Relaxed structures from a DFT study of Rh(acac)(CO)2 adsorbed on Rh(111) precovered with 5.7 NH per nm²

They can include metastable forms and reference structures, such as a clean host or a free molecule. Learned potentials proposed many of the starting structures, and made any amorphous part.

A slab (C7H16N9O4Rh101), relaxed in rev-vdW-DF2 with the first 50 atoms held:
137
Lattice="13.4753 0 0 -6.7377 11.67 0 0 0 25" pbc="T T F"
Rh 0 1.556 6
Rh 2.695 1.556 6
Rh 5.39 1.556 6
Rh 8.085 1.556 6
Rh 10.78 1.556 6
Rh -1.347 3.89 6
Rh 1.348 3.89 6
Rh 4.043 3.89 6
Rh 6.738 3.89 6
Rh 9.433 3.89 6
Rh -2.695 6.224 6
Rh 0 6.224 6
Rh 2.695 6.224 6
Rh 5.39 6.224 6
Rh 8.085 6.224 6
Rh -4.043 8.558 6
Rh -1.347 8.558 6
Rh 1.348 8.558 6
Rh 4.043 8.558 6
Rh 6.738 8.558 6
Rh -5.39 10.892 6
Rh -2.695 10.892 6
Rh 0 10.892 6
Rh 2.695 10.892 6
Rh 5.39 10.892 6
Rh 1.348 0.778 8.2
Rh 4.043 0.778 8.2
Rh 6.738 0.778 8.2
Rh 9.433 0.778 8.2
Rh 12.128 0.778 8.2
Rh 0 3.112 8.2
Rh 2.695 3.112 8.2
Rh 5.39 3.112 8.2
Rh 8.085 3.112 8.2
Rh 10.78 3.112 8.2
Rh -1.347 5.446 8.2
Rh 1.348 5.446 8.2
Rh 4.043 5.446 8.2
Rh 6.738 5.446 8.2
Rh 9.433 5.446 8.2
Rh -2.695 7.78 8.2
Rh 0 7.78 8.2
Rh 2.695 7.78 8.2
Rh 5.39 7.78 8.2
Rh 8.085 7.78 8.2
Rh -4.043 10.114 8.2
Rh -1.347 10.114 8.2
Rh 1.348 10.114 8.2
Rh 4.043 10.114 8.2
Rh 6.738 10.114 8.2
Rh 12.124 2.333 10.328
Rh 8.086 4.668 10.332
Rh 1.351 7.002 10.337
Rh -1.345 11.667 10.334
Rh 2.698 0.013 10.377
Rh 8.078 0.002 10.388
Rh 10.778 0.006 10.385
Rh 13.467 0.001 10.382
Rh 1.338 2.327 10.365
Rh 4.061 2.325 10.38
Rh 6.744 2.331 10.357
Rh 9.433 2.344 10.385
Rh -2.688 4.689 10.407
Rh 0.014 4.662 10.373
Rh 2.702 4.679 10.374
Rh 5.4 4.662 10.422
Rh -4.038 6.995 10.359
Rh -1.342 6.993 10.383
Rh 4.044 7.007 10.36
Rh 6.72 6.991 10.378
Rh -5.378 9.332 10.356
Rh -2.692 9.337 10.36
Rh -0.029 9.319 10.395
Rh 2.691 9.332 10.375
Rh 5.388 9.337 10.357
Rh -4.026 8.547 12.514
Rh 2.648 1.542 12.62
Rh 8.134 1.529 12.599
Rh -0.037 1.554 12.62
Rh 10.756 1.585 12.629
Rh -1.33 3.902 12.578
Rh 1.367 3.883 12.599
Rh 4.021 3.857 12.615
Rh 9.43 3.915 12.579
Rh -0.01 6.178 12.569
Rh 5.398 6.237 12.566
Rh 8.082 6.286 12.564
Rh 1.305 8.563 12.587
Rh 6.809 8.556 12.596
Rh 0.029 10.849 12.593
Rh -5.362 10.931 12.593
Rh -2.751 10.873 12.559
Rh 2.661 10.911 12.613
Rh 5.389 1.527 12.727
Rh 6.703 3.92 12.749
Rh 2.701 6.24 12.738
Rh 4.041 8.565 12.715
Rh 5.39 10.878 12.734
Rh -2.667 6.198 12.751
Rh -1.361 8.566 12.772
N -1.364 2.374 13.825
N 8.162 4.784 13.807
N 1.237 7.021 13.819
N 6.854 10.09 13.84
N -1.385 11.515 13.799
N 6.821 2.286 13.852
N 2.67 3.091 13.855
N 4.158 6.964 13.89
N 3.931 10.16 13.895
C -2.427 5.96 14.658
C -1.141 8.572 14.695
H 8.261 4.889 14.827
H 1.179 7.106 14.843
Rh -3.015 7.883 14.85
H -1.412 11.415 14.823
H 6.875 2.24 14.877
H -1.379 2.432 14.851
H 2.652 3.119 14.882
H 4.15 6.963 14.919
H 6.881 10.006 14.867
H 3.92 10.166 14.922
O -2.151 5.205 15.528
O -0.394 8.827 15.582
H 2.046 0.399 15.808
O 8.758 7.109 15.775
O -3.401 9.726 15.75
H 6.235 6.529 15.931
C 7.88 7.792 16.407
C -4.466 10.038 16.383
C 7.95 9.164 16.707
C -4.571 11.497 16.746
C 6.671 6.995 16.831
H 3.103 0.16 17.217
H 5.915 7.609 17.337
H 7.125 9.585 17.283
H 1.321 0.039 17.411
H 6.983 6.181 17.503

A slab (C7H16N9O4Rh101), relaxed in rev-vdW-DF2 with the first 50 atoms held:
137
Lattice="13.4753 0 0 -6.7377 11.67 0 0 0 25" pbc="T T F"
Rh 0 1.556 6
Rh 2.695 1.556 6
Rh 5.39 1.556 6
Rh 8.085 1.556 6
Rh 10.78 1.556 6
Rh -1.347 3.89 6
Rh 1.348 3.89 6
Rh 4.043 3.89 6
Rh 6.738 3.89 6
Rh 9.433 3.89 6
Rh -2.695 6.224 6
Rh 0 6.224 6
Rh 2.695 6.224 6
Rh 5.39 6.224 6
Rh 8.085 6.224 6
Rh -4.043 8.558 6
Rh -1.347 8.558 6
Rh 1.348 8.558 6
Rh 4.043 8.558 6
Rh 6.738 8.558 6
Rh -5.39 10.892 6
Rh -2.695 10.892 6
Rh 0 10.892 6
Rh 2.695 10.892 6
Rh 5.39 10.892 6
Rh 1.348 0.778 8.2
Rh 4.043 0.778 8.2
Rh 6.738 0.778 8.2
Rh 9.433 0.778 8.2
Rh 12.128 0.778 8.2
Rh 0 3.112 8.2
Rh 2.695 3.112 8.2
Rh 5.39 3.112 8.2
Rh 8.085 3.112 8.2
Rh 10.78 3.112 8.2
Rh -1.347 5.446 8.2
Rh 1.348 5.446 8.2
Rh 4.043 5.446 8.2
Rh 6.738 5.446 8.2
Rh 9.433 5.446 8.2
Rh -2.695 7.78 8.2
Rh 0 7.78 8.2
Rh 2.695 7.78 8.2
Rh 5.39 7.78 8.2
Rh 8.085 7.78 8.2
Rh -4.043 10.114 8.2
Rh -1.347 10.114 8.2
Rh 1.348 10.114 8.2
Rh 4.043 10.114 8.2
Rh 6.738 10.114 8.2
Rh 4.043 6.999 10.346
Rh 2.705 0.001 10.376
Rh 10.779 0.005 10.361
Rh 1.343 2.337 10.362
Rh 4.048 2.334 10.381
Rh 9.429 2.333 10.397
Rh 12.128 2.332 10.384
Rh 6.737 2.356 10.385
Rh -2.697 4.685 10.404
Rh -0.005 4.673 10.358
Rh 2.696 4.666 10.393
Rh 5.387 4.67 10.366
Rh 8.088 4.668 10.36
Rh -4.041 6.999 10.353
Rh -1.347 6.999 10.391
Rh 1.333 6.999 10.359
Rh 6.736 6.989 10.385
Rh -5.384 9.328 10.356
Rh -2.69 9.334 10.353
Rh -0.025 9.322 10.404
Rh 2.692 9.343 10.359
Rh 5.389 9.333 10.378
Rh -1.347 11.668 10.351
Rh 1.354 11.667 10.361
Rh 6.732 11.668 10.358
Rh 0.033 1.527 12.505
Rh -4.029 8.562 12.501
Rh -2.752 10.886 12.53
Rh 2.705 1.493 12.608
Rh 5.396 1.498 12.62
Rh 8.025 1.529 12.594
Rh -0.003 6.212 12.561
Rh 2.69 6.284 12.581
Rh 5.398 6.262 12.594
Rh 8.104 6.281 12.562
Rh 4.035 8.51 12.603
Rh 6.738 8.546 12.611
Rh 1.357 8.59 12.595
Rh -5.357 10.894 12.605
Rh 0.03 10.872 12.604
Rh 2.718 10.894 12.582
Rh 10.789 1.519 12.705
Rh -1.324 3.874 12.674
Rh 1.357 3.887 12.703
Rh 4.029 3.863 12.679
Rh 6.735 3.918 12.737
Rh 9.448 3.872 12.669
Rh -1.285 8.611 12.734
Rh 5.394 10.872 12.709
Rh -2.696 6.282 12.789
N 8.155 4.784 13.839
N 6.818 10.089 13.848
N 6.72 0.725 13.859
N 2.688 3.004 13.883
N 10.797 3.094 13.887
N 0.008 4.743 13.867
N 5.322 4.766 13.864
N 2.669 7.807 13.853
N 3.982 11.604 13.9
C -0.99 8.581 14.648
C -2.556 6.141 14.716
Rh -2.947 8.094 14.828
H 6.714 0.714 14.885
H 2.7 3.015 14.91
H 10.8 3.187 14.911
H -0.05 4.792 14.893
H 5.354 4.812 14.891
H 8.179 4.91 14.861
H 2.631 7.815 14.879
H 6.895 10.074 14.875
H 3.935 11.571 14.926
O -0.216 8.718 15.533
O -2.374 5.391 15.624
O -3.203 9.991 15.64
H 2.31 0.725 15.657
O 8.763 7.474 15.761
H 6.077 7.378 15.911
C -4.225 10.389 16.296
C 7.96 8.232 16.403
C 2.507 0.193 16.607
C -5.325 9.598 16.686
C 6.674 7.562 16.823
H 3.501 0.504 16.957
H 1.741 0.468 17.342
H 6.895 6.588 17.281
H 7.378 10.09 17.277
H 6.085 8.173 17.518

A slab (C7H16N9O4Rh101), relaxed in rev-vdW-DF2 with the first 50 atoms held:
137
Lattice="13.4753 0 0 -6.7377 11.67 0 0 0 25" pbc="T T F"
Rh 0 1.556 6
Rh 2.695 1.556 6
Rh 5.39 1.556 6
Rh 8.085 1.556 6
Rh 10.78 1.556 6
Rh -1.347 3.89 6
Rh 1.348 3.89 6
Rh 4.043 3.89 6
Rh 6.738 3.89 6
Rh 9.433 3.89 6
Rh -2.695 6.224 6
Rh 0 6.224 6
Rh 2.695 6.224 6
Rh 5.39 6.224 6
Rh 8.085 6.224 6
Rh -4.043 8.558 6
Rh -1.347 8.558 6
Rh 1.348 8.558 6
Rh 4.043 8.558 6
Rh 6.738 8.558 6
Rh -5.39 10.892 6
Rh -2.695 10.892 6
Rh 0 10.892 6
Rh 2.695 10.892 6
Rh 5.39 10.892 6
Rh 1.348 0.778 8.2
Rh 4.043 0.778 8.2
Rh 6.738 0.778 8.2
Rh 9.433 0.778 8.2
Rh 12.128 0.778 8.2
Rh 0 3.112 8.2
Rh 2.695 3.112 8.2
Rh 5.39 3.112 8.2
Rh 8.085 3.112 8.2
Rh 10.78 3.112 8.2
Rh -1.347 5.446 8.2
Rh 1.348 5.446 8.2
Rh 4.043 5.446 8.2
Rh 6.738 5.446 8.2
Rh 9.433 5.446 8.2
Rh -2.695 7.78 8.2
Rh 0 7.78 8.2
Rh 2.695 7.78 8.2
Rh 5.39 7.78 8.2
Rh 8.085 7.78 8.2
Rh -4.043 10.114 8.2
Rh -1.347 10.114 8.2
Rh 1.348 10.114 8.2
Rh 4.043 10.114 8.2
Rh 6.738 10.114 8.2
Rh 5.394 0 10.336
Rh 12.119 2.335 10.348
Rh 8.085 4.664 10.335
Rh 1.348 7.004 10.336
Rh 4.042 7.006 10.336
Rh 5.389 9.337 10.348
Rh -0.003 0.007 10.36
Rh 2.698 0.018 10.374
Rh 10.777 0.001 10.382
Rh 1.341 2.334 10.361
Rh 4.06 2.329 10.379
Rh 6.745 2.334 10.378
Rh 9.432 2.337 10.395
Rh -2.687 4.688 10.406
Rh 0.007 4.665 10.379
Rh 2.7 4.683 10.372
Rh 5.398 4.664 10.424
Rh -4.038 6.995 10.357
Rh -1.342 6.995 10.382
Rh 6.723 6.994 10.374
Rh -5.376 9.333 10.361
Rh -2.692 9.339 10.362
Rh -0.028 9.318 10.397
Rh 2.691 9.331 10.387
Rh 1.341 11.667 10.378
Rh -4.028 8.547 12.514
Rh 2.648 1.547 12.623
Rh -0.017 1.556 12.61
Rh -1.334 3.898 12.573
Rh 1.368 3.894 12.599
Rh 4.013 3.872 12.611
Rh 9.427 3.943 12.576
Rh 0.004 6.193 12.579
Rh 5.391 6.252 12.58
Rh 8.08 6.305 12.561
Rh 1.334 8.612 12.585
Rh 4.04 8.595 12.6
Rh 6.787 8.57 12.594
Rh 5.412 10.841 12.603
Rh -5.376 10.929 12.614
Rh -2.775 10.869 12.558
Rh -0.014 10.852 12.593
Rh 2.713 10.863 12.616
Rh 5.378 1.532 12.711
Rh 8.11 1.544 12.722
Rh 10.798 1.547 12.718
Rh 6.698 3.939 12.735
Rh 2.706 6.254 12.743
Rh -2.66 6.198 12.752
Rh -1.36 8.566 12.771
N 8.148 4.802 13.802
N 1.248 7.066 13.811
N 6.769 10.114 13.834
N -1.421 11.528 13.797
N 9.456 0.687 13.904
N 6.723 2.346 13.889
N -1.278 2.4 13.854
N 2.67 3.101 13.857
N 4.152 7.082 13.852
C -2.425 5.965 14.66
C -1.146 8.584 14.696
H 8.24 4.918 14.821
H 1.198 7.149 14.835
Rh -3.017 7.886 14.848
H -1.45 11.424 14.821
H 9.459 0.661 14.93
H 6.727 2.332 14.917
H -1.238 2.477 14.879
H 2.651 3.133 14.882
H 4.142 7.143 14.878
H 6.777 10.057 14.861
O -2.15 5.208 15.53
O -0.402 8.85 15.582
O -3.41 9.728 15.745
H 2.036 0.4 15.774
O 8.75 7.11 15.762
H 6.216 6.543 15.873
C 7.861 7.796 16.376
C -4.486 10.041 16.359
C 7.927 9.17 16.672
C -4.595 11.502 16.716
C 6.643 7.003 16.78
H 3.072 0.166 17.2
H 7.091 9.593 17.23
H 5.884 7.619 17.278
H 1.287 0.047 17.367
H 6.943 6.185 17.453

A slab (C7H16N9O4Rh101), relaxed in rev-vdW-DF2 with the first 50 atoms held:
137
Lattice="13.4753 0 0 -6.7377 11.67 0 0 0 25" pbc="T T F"
Rh 0 1.556 6
Rh 2.695 1.556 6
Rh 5.39 1.556 6
Rh 8.085 1.556 6
Rh 10.78 1.556 6
Rh -1.347 3.89 6
Rh 1.348 3.89 6
Rh 4.043 3.89 6
Rh 6.738 3.89 6
Rh 9.433 3.89 6
Rh -2.695 6.224 6
Rh 0 6.224 6
Rh 2.695 6.224 6
Rh 5.39 6.224 6
Rh 8.085 6.224 6
Rh -4.043 8.558 6
Rh -1.347 8.558 6
Rh 1.348 8.558 6
Rh 4.043 8.558 6
Rh 6.738 8.558 6
Rh -5.39 10.892 6
Rh -2.695 10.892 6
Rh 0 10.892 6
Rh 2.695 10.892 6
Rh 5.39 10.892 6
Rh 1.348 0.778 8.2
Rh 4.043 0.778 8.2
Rh 6.738 0.778 8.2
Rh 9.433 0.778 8.2
Rh 12.128 0.778 8.2
Rh 0 3.112 8.2
Rh 2.695 3.112 8.2
Rh 5.39 3.112 8.2
Rh 8.085 3.112 8.2
Rh 10.78 3.112 8.2
Rh -1.347 5.446 8.2
Rh 1.348 5.446 8.2
Rh 4.043 5.446 8.2
Rh 6.738 5.446 8.2
Rh 9.433 5.446 8.2
Rh -2.695 7.78 8.2
Rh 0 7.78 8.2
Rh 2.695 7.78 8.2
Rh 5.39 7.78 8.2
Rh 8.085 7.78 8.2
Rh -4.043 10.114 8.2
Rh -1.347 10.114 8.2
Rh 1.348 10.114 8.2
Rh 4.043 10.114 8.2
Rh 6.738 10.114 8.2
Rh 8.092 4.668 10.333
Rh 5.395 0.001 10.382
Rh 10.778 0 10.36
Rh -1.343 2.336 10.374
Rh 1.355 2.337 10.366
Rh 4.036 2.34 10.371
Rh 6.736 2.332 10.359
Rh 9.434 2.339 10.365
Rh -2.689 4.669 10.404
Rh 0.003 4.668 10.359
Rh 2.695 4.667 10.4
Rh 5.396 4.667 10.375
Rh -1.331 6.99 10.37
Rh 1.35 7.004 10.353
Rh 4.048 7.024 10.379
Rh 6.738 7.008 10.382
Rh 9.428 7.001 10.374
Rh -2.699 9.342 10.362
Rh -0.002 9.343 10.407
Rh 2.694 9.326 10.351
Rh 5.392 9.342 10.396
Rh 8.078 9.335 10.364
Rh -4.039 11.668 10.39
Rh 1.344 11.665 10.358
Rh 6.717 11.656 10.38
Rh 8.054 1.508 12.518
Rh 1.345 8.588 12.534
Rh -2.632 10.897 12.511
Rh 2.667 10.923 12.458
Rh 0.03 1.513 12.556
Rh 5.423 1.549 12.574
Rh 10.763 1.554 12.569
Rh 1.307 3.889 12.551
Rh 6.786 3.865 12.571
Rh 5.384 6.247 12.583
Rh 8.042 6.199 12.568
Rh -2.686 6.287 12.576
Rh 6.722 8.541 12.567
Rh -1.358 8.582 12.614
Rh 2.711 1.57 12.735
Rh -1.367 3.867 12.71
Rh 4.071 3.88 12.721
Rh 9.426 3.901 12.743
Rh 0.013 6.225 12.746
Rh 2.727 6.243 12.693
Rh -4.058 8.562 12.736
Rh -5.39 10.889 12.711
Rh 0.023 10.895 12.732
Rh 4.066 8.591 12.772
Rh 5.324 10.944 12.78
N 1.392 7.146 13.845
N 1.298 0.815 13.889
N 4.157 2.274 13.898
N 10.763 3.001 13.893
N 0.043 4.587 13.882
N 7.999 4.723 13.866
N 4.12 5.479 13.881
N -2.651 7.771 13.881
N 7.975 9.293 13.884
C 4.249 8.484 14.706
C 5.267 11.185 14.708
Rh 3.47 10.316 14.811
H 1.149 0.807 14.907
H 4.173 2.261 14.926
H 10.773 2.891 14.915
H 0.114 4.575 14.908
H 7.918 4.795 14.888
H 4.168 5.599 14.901
H 1.453 7.274 14.866
H -2.626 7.707 14.905
H 7.909 9.286 14.91
C 0.315 11.356 14.951
H 6.033 0.054 15.111
C 8.057 0.692 15.307
H 6.686 2.374 15.272
O 9.297 0.468 15.46
C 0.522 10.022 15.472
O 4.561 7.789 15.621
O 1.65 9.465 15.617
H -1.61 9.677 15.643
O 5.883 11.593 15.643
H 8.348 2.751 15.843
C 7.545 2.004 15.851
H -0.58 8.219 15.876
C -0.666 9.299 16.056
H 7.229 1.841 16.897
H -0.656 9.464 17.147

A slab (C7H16N9O4Rh101), relaxed in rev-vdW-DF2 with the first 50 atoms held:
137
Lattice="13.4753 0 0 -6.7377 11.67 0 0 0 25" pbc="T T F"
Rh 0 1.556 6
Rh 2.695 1.556 6
Rh 5.39 1.556 6
Rh 8.085 1.556 6
Rh 10.78 1.556 6
Rh -1.347 3.89 6
Rh 1.348 3.89 6
Rh 4.043 3.89 6
Rh 6.738 3.89 6
Rh 9.433 3.89 6
Rh -2.695 6.224 6
Rh 0 6.224 6
Rh 2.695 6.224 6
Rh 5.39 6.224 6
Rh 8.085 6.224 6
Rh -4.043 8.558 6
Rh -1.347 8.558 6
Rh 1.348 8.558 6
Rh 4.043 8.558 6
Rh 6.738 8.558 6
Rh -5.39 10.892 6
Rh -2.695 10.892 6
Rh 0 10.892 6
Rh 2.695 10.892 6
Rh 5.39 10.892 6
Rh 1.348 0.778 8.2
Rh 4.043 0.778 8.2
Rh 6.738 0.778 8.2
Rh 9.433 0.778 8.2
Rh 12.128 0.778 8.2
Rh 0 3.112 8.2
Rh 2.695 3.112 8.2
Rh 5.39 3.112 8.2
Rh 8.085 3.112 8.2
Rh 10.78 3.112 8.2
Rh -1.347 5.446 8.2
Rh 1.348 5.446 8.2
Rh 4.043 5.446 8.2
Rh 6.738 5.446 8.2
Rh 9.433 5.446 8.2
Rh -2.695 7.78 8.2
Rh 0 7.78 8.2
Rh 2.695 7.78 8.2
Rh 5.39 7.78 8.2
Rh 8.085 7.78 8.2
Rh -4.043 10.114 8.2
Rh -1.347 10.114 8.2
Rh 1.348 10.114 8.2
Rh 4.043 10.114 8.2
Rh 6.738 10.114 8.2
Rh 0 0.001 10.333
Rh 2.681 0.005 10.384
Rh 5.388 0.007 10.37
Rh 10.782 0 10.365
Rh 1.343 2.328 10.358
Rh 4.049 2.336 10.364
Rh 6.74 2.334 10.352
Rh 9.43 2.333 10.358
Rh 12.125 2.33 10.389
Rh -2.694 4.67 10.362
Rh -0.002 4.668 10.386
Rh 2.691 4.676 10.363
Rh 5.388 4.662 10.387
Rh 8.083 4.665 10.372
Rh -4.041 7.007 10.352
Rh -1.345 7.008 10.393
Rh 1.34 7.004 10.353
Rh 4.036 7.001 10.368
Rh 6.739 6.999 10.364
Rh -2.712 9.338 10.369
Rh 0.006 9.333 10.36
Rh 2.689 9.333 10.382
Rh 5.39 9.341 10.356
Rh 8.076 9.34 10.395
Rh 1.346 11.668 10.39
Rh 9.426 3.9 12.503
Rh -0.035 1.585 12.602
Rh 2.751 1.557 12.617
Rh 5.408 1.581 12.6
Rh 10.76 1.6 12.616
Rh 1.362 3.835 12.603
Rh -1.339 3.859 12.618
Rh 6.726 3.948 12.607
Rh 4.025 3.955 12.62
Rh 2.683 6.242 12.604
Rh 5.377 6.219 12.627
Rh 8.086 6.19 12.618
Rh 6.715 8.545 12.612
Rh -4.089 8.573 12.618
Rh -1.359 8.625 12.585
Rh 1.385 8.589 12.604
Rh 4.054 8.622 12.612
Rh -5.351 10.891 12.617
Rh -2.726 10.93 12.639
Rh -0.017 10.857 12.605
Rh 2.7 10.879 12.623
Rh 5.4 10.913 12.604
Rh 8.078 1.559 12.727
Rh -2.678 6.229 12.684
Rh 0.008 6.233 12.71
N 0.018 0.022 13.798
N 2.715 3.108 13.85
N 9.386 7.024 13.824
N 5.354 7.791 13.834
N 9.492 0.75 13.872
N 6.674 2.414 13.851
N -1.351 5.373 13.89
N 1.418 7.069 13.856
N -1.379 10.146 13.854
H 13.442 0.05 14.823
H 9.535 0.725 14.898
H 6.6 2.412 14.875
H 2.676 3.1 14.875
H -1.361 5.38 14.917
H 9.349 6.985 14.853
H 1.49 7.11 14.881
H 5.36 7.799 14.864
H -1.381 10.123 14.881
H 9.371 4.06 15.157
H 4.03 5.417 15.459
C 9.173 4.103 16.252
H 6.539 3.837 16.524
C 8.177 5.195 16.507
C 4.344 5.329 16.518
H 8.797 3.119 16.56
C 6.814 4.89 16.575
C 5.762 5.812 16.624
O 8.682 6.382 16.593
O 5.891 7.094 16.695
Rh 7.644 8.137 16.716
C -4.25 9.091 16.702
O -3.255 9.673 16.696
H 4.248 4.277 16.816
H 10.124 4.32 16.756
C 6.737 9.734 16.812
O 6.18 10.745 16.865
H 3.682 5.959 17.127

A slab (C7H16N9O4Rh101), relaxed in rev-vdW-DF2 with the first 50 atoms held:
137
Lattice="13.4753 0 0 -6.7377 11.67 0 0 0 25" pbc="T T F"
Rh 0 1.556 6
Rh 2.695 1.556 6
Rh 5.39 1.556 6
Rh 8.085 1.556 6
Rh 10.78 1.556 6
Rh -1.347 3.89 6
Rh 1.348 3.89 6
Rh 4.043 3.89 6
Rh 6.738 3.89 6
Rh 9.433 3.89 6
Rh -2.695 6.224 6
Rh 0 6.224 6
Rh 2.695 6.224 6
Rh 5.39 6.224 6
Rh 8.085 6.224 6
Rh -4.043 8.558 6
Rh -1.347 8.558 6
Rh 1.348 8.558 6
Rh 4.043 8.558 6
Rh 6.738 8.558 6
Rh -5.39 10.892 6
Rh -2.695 10.892 6
Rh 0 10.892 6
Rh 2.695 10.892 6
Rh 5.39 10.892 6
Rh 1.348 0.778 8.2
Rh 4.043 0.778 8.2
Rh 6.738 0.778 8.2
Rh 9.433 0.778 8.2
Rh 12.128 0.778 8.2
Rh 0 3.112 8.2
Rh 2.695 3.112 8.2
Rh 5.39 3.112 8.2
Rh 8.085 3.112 8.2
Rh 10.78 3.112 8.2
Rh -1.347 5.446 8.2
Rh 1.348 5.446 8.2
Rh 4.043 5.446 8.2
Rh 6.738 5.446 8.2
Rh 9.433 5.446 8.2
Rh -2.695 7.78 8.2
Rh 0 7.78 8.2
Rh 2.695 7.78 8.2
Rh 5.39 7.78 8.2
Rh 8.085 7.78 8.2
Rh -4.043 10.114 8.2
Rh -1.347 10.114 8.2
Rh 1.348 10.114 8.2
Rh 4.043 10.114 8.2
Rh 6.738 10.114 8.2
Rh 5.392 0.004 10.326
Rh 12.119 2.333 10.35
Rh 8.085 4.667 10.322
Rh 1.35 7.005 10.345
Rh 5.392 9.331 10.343
Rh 2.702 0.012 10.377
Rh 10.783 0.004 10.395
Rh 13.468 0.001 10.385
Rh 1.336 2.325 10.359
Rh 4.048 2.334 10.393
Rh 6.742 2.332 10.383
Rh 9.433 2.342 10.372
Rh -2.688 4.691 10.411
Rh 0.007 4.671 10.379
Rh 2.693 4.673 10.361
Rh 5.392 4.665 10.386
Rh -4.038 6.997 10.365
Rh -1.337 6.994 10.39
Rh 4.046 7.009 10.377
Rh 6.734 6.987 10.377
Rh -5.375 9.33 10.362
Rh -2.692 9.342 10.365
Rh -0.029 9.322 10.411
Rh 2.686 9.343 10.379
Rh 1.344 11.664 10.379
Rh -4.021 8.55 12.513
Rh -0.027 1.548 12.615
Rh 2.648 1.532 12.598
Rh 5.418 1.581 12.614
Rh 8.082 1.564 12.568
Rh -1.331 3.907 12.573
Rh 1.349 3.872 12.597
Rh 6.729 3.855 12.619
Rh 9.412 3.94 12.579
Rh 0.018 6.194 12.589
Rh 5.397 6.278 12.581
Rh 8.067 6.26 12.581
Rh 6.792 8.517 12.611
Rh 1.323 8.573 12.582
Rh 4.052 8.575 12.562
Rh -5.35 10.915 12.597
Rh -2.732 10.91 12.579
Rh -0.022 10.877 12.597
Rh 10.777 1.598 12.728
Rh 2.707 6.263 12.714
Rh 2.649 10.895 12.745
Rh 4.07 3.881 12.765
Rh -2.662 6.201 12.758
Rh -1.355 8.575 12.776
Rh 5.419 10.855 12.756
N 5.367 0.003 13.8
N 8.066 4.7 13.8
N 1.282 7.049 13.836
N 6.882 10.052 13.843
N 9.335 0.866 13.887
N -1.275 2.414 13.861
N 2.617 3.039 13.857
N 4.13 5.534 13.889
N 4.004 10.002 13.881
C -2.435 5.968 14.664
C -1.127 8.593 14.694
H 8.13 4.804 14.822
Rh -3.01 7.901 14.843
H -1.416 11.594 14.825
H 9.288 0.889 14.914
H -1.244 2.496 14.885
H 2.554 3.058 14.883
H 4.126 5.547 14.917
H 1.212 7.123 14.86
H 4.019 9.948 14.907
H 6.926 9.985 14.871
O -2.166 5.22 15.543
O -0.385 8.845 15.586
O 8.742 7.147 15.743
H 2.104 0.43 15.848
H 6.068 6.91 15.757
O -3.37 9.74 15.755
C 7.868 7.84 16.369
C -4.427 10.061 16.396
C 6.605 7.091 16.706
C 7.973 9.204 16.706
C -4.505 11.517 16.778
H 6.853 6.112 17.14
H 3.18 0.162 17.236
H 7.153 9.631 17.283
H 5.952 7.647 17.39
H 1.4 0.063 17.459
